Relaxed point defects in SrGa2Te4 (I422)

Each is one defect in a periodic cell, named by the atoms that it adds and removes. Nearby atoms may have rearranged, and its site needn't be the most stable one. Unless it was free, the lattice is the bulk crystal's, which may come from another functional.

Sr in place of one Te atom (Ga16Sr9Te31, charge +2), relaxed in r2SCAN:
56
Lattice="0 0 -13.4495 -8.3582 8.3582 -6.7247 8.3582 8.3582 -6.7247" pbc="T T T"
Te 1.429 11.075 -21.851
Te -1.462 13.97 -21.865
Ga -4.186 8.416 -20.188
Ga 4.152 8.356 -20.166
Ga -0.009 12.54 -20.179
Sr -8.313 8.365 -20.125
Te 5.535 6.839 -18.516
Te -2.778 6.929 -18.512
Te 2.655 9.722 -18.477
Te -5.591 9.918 -18.491
Te -1.432 11.117 -18.466
Te 1.439 14.019 -18.531
Ga -4.248 8.346 -16.861
Sr -4.186 4.195 -16.771
Ga 4.171 8.337 -16.825
Ga 0.029 12.588 -16.84
Ga -0.034 4.159 -16.732
Sr -3.933 12.377 -16.346
Te 1.518 11.196 -15.162
Te -5.627 6.91 -15.135
Te 2.627 6.908 -15.095
Te -2.807 9.738 -15.134
Te 5.592 9.781 -15.116
Te -1.347 14.057 -15.106
Te -1.455 5.585 -14.978
Te 1.402 2.832 -14.925
Sr -0.154 8.61 -13.921
Sr -8.339 8.352 -13.499
Ga 4.142 8.409 -13.487
Ga -4.187 8.287 -13.406
Ga 0.048 12.571 -13.427
Ga -0.158 4.118 -13.125
Te -1.713 2.461 -11.765
Sr 2.099 6.294 -11.769
Te 5.445 6.744 -11.803
Te -2.614 6.948 -11.772
Te -5.603 9.763 -11.759
Te -1.421 11.106 -11.804
Te 2.566 9.635 -11.738
Te 1.478 13.978 -11.731
Ga -0.038 4.032 -10.431
Sr -4.168 4.228 -10.141
Ga 4.229 8.325 -10.054
Ga -4.118 8.356 -10.079
Sr -4.208 12.48 -10.102
Ga -0.001 12.528 -10.086
Te 1.408 2.721 -8.56
Te -1.341 5.585 -8.622
Te 2.728 6.807 -8.449
Te -5.592 6.946 -8.412
Te -2.712 9.826 -8.406
Te 5.6 9.774 -8.424
Ga -0.016 4.151 -6.815
Sr -0.062 8.328 -6.715
Te -1.455 2.725 -5.053
Te 1.375 5.557 -5.043

Sr in place of one Te atom (Ga16Sr9Te31, charge +4), relaxed in r2SCAN:
56
Lattice="0 0 -13.4495 -8.3582 8.3582 -6.7247 8.3582 8.3582 -6.7247" pbc="T T T"
Te 1.447 11.051 -21.879
Te -1.413 13.975 -21.902
Ga -0.022 12.521 -20.21
Sr 0.018 8.379 -19.528
Te 5.635 6.893 -18.607
Te 1.469 13.963 -18.57
Te -2.758 6.833 -18.475
Te -5.602 9.791 -18.539
Te 2.819 9.842 -18.535
Te -1.47 11.146 -18.487
Ga 4.283 8.373 -16.914
Ga 0.029 12.586 -16.86
Ga -4.23 8.311 -16.84
Sr -4.107 12.488 -16.724
Te 2.834 6.889 -15.256
Te -1.451 5.6 -15.247
Te -2.779 9.818 -15.203
Te 5.645 9.842 -15.159
Te 1.55 11.161 -15.241
Te 1.49 2.728 -15.102
Te -5.557 6.864 -15.094
Te -1.405 13.946 -15.125
Sr 0.026 8.478 -14.173
Ga -0.399 3.811 -13.771
Ga 4.196 8.212 -13.472
Ga -4.109 8.347 -13.466
Ga 0.118 12.522 -13.499
Sr 0.069 16.591 -13.515
Sr -8.29 8.292 -13.385
Te -1.565 2.564 -11.863
Te 2.678 9.655 -11.866
Te 5.616 6.814 -11.801
Te -2.544 6.908 -11.843
Te -1.348 11.048 -11.84
Te 1.516 13.955 -11.797
Te -5.51 9.753 -11.731
Sr -4.207 4.252 -10.176
Ga 4.213 8.3 -10.152
Sr -4.028 12.498 -10.167
Sr 4.154 12.473 -10.152
Ga -4.068 8.304 -10.096
Sr -0.016 8.438 -10.051
Ga 0.047 12.566 -10.124
Ga -0.617 3.231 -9.564
Te -1.347 5.528 -8.506
Te -5.542 6.875 -8.455
Te 2.686 6.904 -8.479
Te 5.648 9.763 -8.498
Te -2.631 9.722 -8.354
Te 1.531 2.601 -8.339
Ga 4.184 8.366 -6.801
Ga 0.109 4.175 -6.71
Ga -4.16 8.278 -6.715
Te -1.397 2.723 -5.103
Te 1.565 5.566 -5.045
Ga 0.076 4.118 -3.435

Sr in place of one Te atom (Ga16Sr9Te31, charge +3, atomic moments summing to 0.6 μB), relaxed in r2SCAN:
56
Lattice="0 0 -13.4495 -8.3582 8.3582 -6.7247 8.3582 8.3582 -6.7247" pbc="T T T"
Te 1.445 11.053 -21.861
Te -1.419 13.974 -21.889
Ga -0.017 12.525 -20.194
Sr 0.029 8.383 -19.556
Te 5.656 6.914 -18.577
Te 1.477 13.969 -18.554
Te -2.764 6.849 -18.498
Te -5.6 9.803 -18.542
Te 2.829 9.845 -18.503
Te -1.464 11.143 -18.47
Ga 4.298 8.382 -16.859
Ga -4.225 8.317 -16.849
Ga 0.04 12.583 -16.844
Sr -4.106 12.497 -16.692
Te -1.454 5.61 -15.304
Te 2.818 6.852 -15.268
Te 1.501 2.729 -15.151
Te -2.759 9.808 -15.205
Te 1.557 11.155 -15.229
Te -5.555 6.863 -15.105
Te 5.643 9.849 -15.073
Te -1.396 13.948 -15.107
Sr 0.046 8.444 -14.162
Ga -0.597 3.616 -13.952
Ga -4.109 8.347 -13.473
Ga 0.118 12.513 -13.487
Sr 0.08 16.612 -13.509
Ga 4.178 8.188 -13.447
Sr -8.305 8.306 -13.391
Te -1.562 2.548 -11.867
Te 2.587 9.634 -11.852
Te 5.617 6.749 -11.781
Te -2.55 6.901 -11.849
Te -1.364 11.051 -11.83
Te 1.515 13.947 -11.781
Te -5.514 9.755 -11.749
Sr -4.158 4.234 -10.153
Ga 4.213 8.304 -10.179
Sr -4.046 12.511 -10.167
Sr 4.163 12.466 -10.178
Ga -4.075 8.31 -10.109
Ga 0.036 12.559 -10.108
Sr -0.022 8.432 -10.037
Ga -0.691 3.18 -9.515
Te -1.309 5.593 -8.492
Te -5.534 6.874 -8.46
Te 5.682 9.781 -8.507
Te 2.706 6.932 -8.438
Te -2.649 9.749 -8.375
Te 1.549 2.627 -8.347
Ga 4.216 8.398 -6.778
Ga 0.146 4.217 -6.742
Ga -4.159 8.302 -6.728
Te -1.373 2.763 -5.133
Te 1.601 5.595 -5.064
Ga 0.109 4.144 -3.469

Ga in place of one Te atom (Ga17Sr8Te31, charge +1), relaxed in r2SCAN:
56
Lattice="0 0 -13.4495 -8.3582 8.3582 -6.7247 8.3582 8.3582 -6.7247" pbc="T T T"
Te 1.44 11.08 -21.866
Te -1.426 13.973 -21.848
Ga -4.184 8.451 -20.169
Ga 0.025 12.533 -20.172
Sr 0.008 8.371 -20.128
Sr -0.013 16.643 -20.128
Te -2.788 6.947 -18.515
Te 5.68 6.986 -18.496
Te 2.789 9.839 -18.5
Te -5.621 9.904 -18.466
Te -1.412 11.112 -18.467
Te 1.491 13.979 -18.505
Ga -4.214 8.379 -16.824
Ga 4.2 8.384 -16.812
Ga 0.042 12.569 -16.817
Sr -4.081 12.513 -16.595
Te -1.623 5.669 -15.362
Te 2.725 6.888 -15.194
Te -2.72 9.811 -15.151
Te 1.447 2.845 -15.121
Te -5.579 6.921 -15.096
Te 5.603 9.778 -15.068
Te 1.498 11.15 -15.134
Te -1.378 14.031 -15.129
Sr -0.012 8.413 -13.8
Ga -0.125 4.38 -13.708
Sr 0.029 0.085 -13.47
Ga 4.115 8.305 -13.457
Ga -4.095 8.34 -13.445
Ga 0.031 12.568 -13.446
Te -1.32 2.941 -11.773
Te 5.509 6.789 -11.802
Te -1.417 11.107 -11.804
Te 1.446 14.01 -11.757
Ga 0.496 5.63 -11.676
Te -2.554 6.914 -11.75
Te 2.594 9.607 -11.742
Te -5.523 9.749 -11.741
Sr 4.092 12.461 -10.189
Ga 4.164 8.269 -10.083
Ga 0.006 12.535 -10.095
Sr -4.123 12.56 -10.135
Sr -4.136 4.185 -10.047
Ga -4.04 8.377 -10.05
Ga 0.004 4.204 -9.781
Te 5.595 9.777 -8.452
Te 2.724 6.865 -8.37
Te -5.576 6.978 -8.423
Te -2.69 9.863 -8.373
Te 1.475 2.68 -8.313
Te -1.553 5.578 -8.176
Ga 4.189 8.36 -6.732
Ga 0.004 4.117 -6.632
Te -1.436 2.637 -5.002
Te 1.46 5.612 -5.041
Ga -0.025 4.185 -3.41

Ga in place of one Te atom (Ga17Sr8Te31, charge +3), relaxed in r2SCAN:
56
Lattice="0 0 -13.4495 -8.3582 8.3582 -6.7247 8.3582 8.3582 -6.7247" pbc="T T T"
Ga 0.04 12.58 -23.569
Te 1.46 11.113 -21.899
Te -1.39 14.052 -21.895
Ga -4.158 8.422 -20.165
Ga 0.031 12.578 -20.23
Sr 0 8.464 -20.045
Te 5.61 6.974 -18.596
Te 2.729 9.865 -18.564
Te -2.725 6.948 -18.498
Te -5.621 9.86 -18.477
Te -1.422 11.157 -18.527
Te 1.454 14.025 -18.531
Ga 4.193 8.421 -16.929
Sr 4.055 12.645 -16.916
Ga 0.087 4.252 -16.842
Ga -4.18 8.374 -16.819
Sr -4.044 12.489 -16.762
Ga 0.011 12.594 -16.847
Te -1.417 5.726 -15.192
Te 2.781 6.971 -15.226
Te -2.721 9.84 -15.154
Te 5.537 9.914 -15.163
Te 1.48 11.174 -15.189
Te 1.498 2.842 -15.055
Te -5.542 6.921 -15.094
Te -1.421 14.02 -15.15
Ga -0.31 4.005 -13.672
Sr 0.01 8.548 -13.674
Ga 0.042 12.588 -13.473
Ga 4.137 8.238 -13.405
Ga -4.097 8.38 -13.441
Sr -8.273 8.319 -13.346
Te -1.589 2.669 -11.886
Te -2.574 6.94 -11.757
Te 5.626 6.851 -11.807
Te 2.716 9.745 -11.823
Te -1.387 11.127 -11.808
Te 1.48 14.024 -11.792
Te -5.52 9.788 -11.721
Ga 0.459 6.064 -10.514
Ga 4.181 8.322 -10.162
Sr 4.149 12.558 -10.151
Ga -4.068 8.36 -10.056
Sr -4.031 12.564 -10.139
Ga -0.773 3.032 -9.465
Te -1.402 5.476 -8.454
Te 2.681 6.879 -8.519
Te 5.609 9.78 -8.51
Te 1.504 2.622 -8.363
Te -5.559 6.952 -8.406
Te -2.662 9.811 -8.384
Sr -8.303 8.309 -6.791
Ga 4.144 8.416 -6.8
Ga 0.16 4.166 -6.663
Te 1.544 5.671 -5.064
Te -1.365 2.771 -5.034

Ga in place of one Te atom (Ga17Sr8Te31, charge +5), loosely relaxed in r2SCAN:
56
Lattice="0 0 -13.4495 -8.3582 8.3582 -6.7247 8.3582 8.3582 -6.7247" pbc="T T T"
Ga -0.105 12.804 -23.654
Te -1.471 13.983 -21.812
Ga -0.12 12.326 -20.277
Sr 0.115 16.589 -20.146
Sr 0.143 8.241 -19.882
Te 1.542 13.713 -18.723
Te -2.647 6.778 -18.536
Te 5.72 6.883 -18.515
Te -5.556 9.662 -18.465
Te 2.843 9.755 -18.532
Te -1.428 10.958 -18.474
Ga 0.109 12.433 -16.919
Sr 4.143 4.294 -16.837
Ga -4.076 8.223 -16.798
Ga 4.3 8.344 -16.844
Sr 4.211 12.439 -16.789
Sr -4.002 12.487 -16.697
Te -1.442 5.584 -15.278
Te 2.847 6.884 -15.173
Te -2.588 9.755 -15.225
Te 1.594 11.009 -15.228
Te -1.246 13.91 -15.175
Te 5.737 9.771 -15.132
Te 1.463 2.72 -15.038
Te -5.329 6.792 -14.965
Ga -0.764 3.5 -13.986
Sr 0.149 8.321 -13.894
Ga 0.365 12.576 -13.577
Ga 4.274 8.279 -13.462
Sr 0.079 16.598 -13.485
Ga -3.952 8.455 -13.405
Te -1.598 11.415 -11.982
Te 2.734 9.69 -11.86
Te -1.551 2.528 -11.753
Te 5.67 6.839 -11.759
Te -5.576 9.823 -11.842
Te 1.612 13.982 -11.75
Te -2.291 7.336 -11.475
Sr 4.292 12.405 -10.263
Ga 4.18 8.287 -10.162
Ga -1.193 9.571 -10.149
Ga -4.389 8.455 -10.024
Ga -0.345 3.552 -9.741
Te 1.01 10.727 -8.813
Te -5.607 6.774 -8.486
Te 1.601 2.622 -8.402
Te -1.333 5.527 -8.42
Te 2.807 6.893 -8.422
Te 5.717 9.754 -8.438
Te -3.026 9.974 -8.279
Ga 0.128 4.103 -6.707
Ga 4.273 8.301 -6.745
Ga -4.244 8.068 -6.648
Te -1.309 2.627 -5.072
Te 1.561 5.561 -5.069
Ga 0.121 4.108 -3.429

Ga in place of one Te atom (Ga17Sr8Te31, charge -1), relaxed in r2SCAN:
56
Lattice="0 0 -13.4495 -8.3582 8.3582 -6.7247 8.3582 8.3582 -6.7247" pbc="T T T"
Te 1.417 11.087 -21.873
Te -1.475 13.951 -21.848
Ga -0.019 12.516 -20.17
Te -2.763 6.924 -18.541
Te 5.629 6.915 -18.489
Te -5.613 9.829 -18.485
Te 2.764 9.823 -18.505
Te -1.455 11.078 -18.482
Te 1.441 13.949 -18.49
Ga -0.046 4.229 -16.77
Ga -4.194 8.332 -16.824
Ga 4.185 8.367 -16.822
Ga -0.011 12.525 -16.812
Sr -4.234 12.461 -16.628
Te -1.611 5.67 -15.25
Te -5.673 6.901 -15.16
Te 2.699 6.927 -15.167
Te -2.766 9.774 -15.117
Te 5.621 9.786 -15.11
Te 1.445 11.096 -15.145
Te -1.445 13.981 -15.129
Te 1.43 2.938 -15.028
Sr 0 0.123 -13.489
Sr -0.046 8.288 -13.54
Ga 4.123 8.363 -13.469
Ga -0.004 12.528 -13.457
Sr 8.29 8.3 -13.363
Ga -4.272 8.355 -13.446
Ga 0.079 4.701 -13.21
Te -1.393 2.726 -11.822
Te 5.481 6.818 -11.8
Te -2.779 6.895 -11.847
Te 2.685 9.783 -11.78
Te -1.46 11.084 -11.789
Te 1.409 13.985 -11.771
Te -5.66 9.752 -11.679
Ga 0.914 6.266 -10.88
Ga 0.565 3.789 -10.358
Sr -4.028 4.149 -10.129
Ga -4.143 8.326 -10.082
Ga 4.167 8.359 -10.106
Ga -0.031 12.53 -10.1
Sr 4.161 12.543 -10.132
Te -1.164 5.659 -8.68
Te 5.616 9.805 -8.459
Te -5.597 6.892 -8.409
Te 2.728 6.903 -8.436
Te -2.72 9.8 -8.418
Te 1.521 2.492 -8.221
Ga 0.06 4.187 -6.849
Ga -4.179 8.377 -6.753
Sr -0.005 8.32 -6.746
Ga 4.206 8.361 -6.735
Te -1.442 2.813 -5.117
Te 1.419 5.623 -5.068
Sr 4.108 4.165 -3.354

Ga in place of one Te atom (Ga17Sr8Te31, charge +2, atomic moments summing to 0.5 μB), loosely relaxed in r2SCAN:
56
Lattice="0 0 -13.4495 -8.3582 8.3582 -6.7247 8.3582 8.3582 -6.7247" pbc="T T T"
Te 1.456 11.114 -21.897
Te -1.406 14.032 -21.892
Ga -4.144 8.4 -20.167
Ga 0.023 12.569 -20.226
Sr 0.022 8.423 -20.062
Te 5.628 6.938 -18.582
Te 2.746 9.829 -18.579
Te -2.715 6.945 -18.493
Te -5.599 9.862 -18.491
Te -1.42 11.142 -18.522
Te 1.457 14.012 -18.528
Ga 4.208 8.395 -16.93
Sr 4.089 12.592 -16.945
Ga -4.166 8.378 -16.826
Ga 0.008 12.588 -16.844
Ga 0.059 4.251 -16.741
Sr -4.066 12.501 -16.741
Te 2.768 6.965 -15.231
Te -2.736 9.863 -15.152
Te 5.539 9.877 -15.157
Te 1.48 11.171 -15.19
Te -1.434 5.676 -15.103
Te -5.549 6.929 -15.107
Te -1.413 14.026 -15.148
Te 1.505 2.944 -14.963
Sr -0.008 8.503 -13.736
Ga -4.128 8.404 -13.453
Ga 0.039 12.585 -13.469
Ga 4.121 8.249 -13.414
Sr -8.304 8.311 -13.333
Ga 0.062 4.453 -13.22
Te -1.566 2.698 -11.98
Te 5.594 6.842 -11.81
Te -2.62 6.933 -11.784
Te 2.689 9.738 -11.827
Te -1.395 11.12 -11.811
Te 1.471 14.026 -11.79
Te -5.537 9.766 -11.694
Ga 0.347 6.209 -10.837
Ga 4.151 8.316 -10.152
Sr -4.1 12.525 -10.086
Ga 0.031 12.573 -10.124
Ga -4.068 8.342 -10.044
Ga -0.766 2.943 -9.563
Te -1.327 5.426 -8.606
Te 2.644 6.87 -8.529
Te 5.594 9.765 -8.518
Te 1.482 2.566 -8.357
Te -5.555 6.931 -8.403
Te -2.636 9.782 -8.388
Ga 4.16 8.347 -6.817
Sr -8.304 8.396 -6.819
Ga 0.146 4.155 -6.692
Te -1.369 2.786 -5.025
Te 1.497 5.652 -5.049
Sr -4.181 4.203 -3.388

Ga in place of one Sr atom (Ga17Sr7Te32, charge +1), relaxed in r2SCAN:
56
Lattice="0 0 -13.4495 -8.3582 8.3582 -6.7247 8.3582 8.3582 -6.7247" pbc="T T T"
Ga 0.042 12.59 -23.519
Sr -4.205 12.408 -23.415
Te 1.455 11.102 -21.837
Te -1.439 13.989 -21.827
Ga 0.021 12.564 -20.159
Te 5.379 6.895 -18.585
Te -2.698 6.942 -18.515
Te -5.577 9.811 -18.475
Te 1.494 14.019 -18.51
Te 2.583 9.847 -18.427
Te -1.414 11.181 -18.425
Sr -4.178 12.483 -16.883
Ga -4.106 8.432 -16.822
Ga 4.087 8.426 -16.794
Ga 0.079 12.647 -16.788
Te 1.411 2.564 -15.234
Te 5.618 9.787 -15.162
Te -1.397 5.541 -15.136
Te -5.531 6.944 -15.145
Te 2.74 6.897 -15.132
Te -2.654 9.837 -15.107
Te 1.46 11.186 -15.078
Te -1.315 14.186 -15.023
Ga 0.074 4.033 -13.547
Sr 0.008 8.348 -13.453
Sr -8.306 8.355 -13.455
Ga -4.089 8.353 -13.453
Ga 4.188 8.356 -13.458
Ga 0.076 12.651 -13.361
Te -1.309 2.493 -11.885
Te 1.456 5.511 -11.838
Te -2.658 6.864 -11.802
Te 5.619 6.917 -11.761
Te -5.533 9.759 -11.759
Te 2.742 9.816 -11.78
Te -1.396 11.158 -11.761
Te 1.404 14.144 -11.69
Ga 0.07 4.048 -10.13
Ga -4.109 8.273 -10.085
Ga 4.093 8.281 -10.129
Sr -4.174 4.222 -10.025
Te -1.411 5.522 -8.485
Te 2.581 6.87 -8.495
Te 1.495 2.686 -8.406
Te -5.579 6.892 -8.43
Te -2.699 9.761 -8.397
Te 5.401 9.799 -8.341
Ga 0.026 4.143 -6.754
Ga 7.082 8.328 -6.738
Ga -4.212 8.351 -6.73
Sr -0.076 8.356 -6.732
Ga 3.812 8.36 -6.739
Te -1.435 2.721 -5.081
Te 1.456 5.612 -5.08
Sr -4.205 4.299 -3.494
Ga 0.044 4.124 -3.391
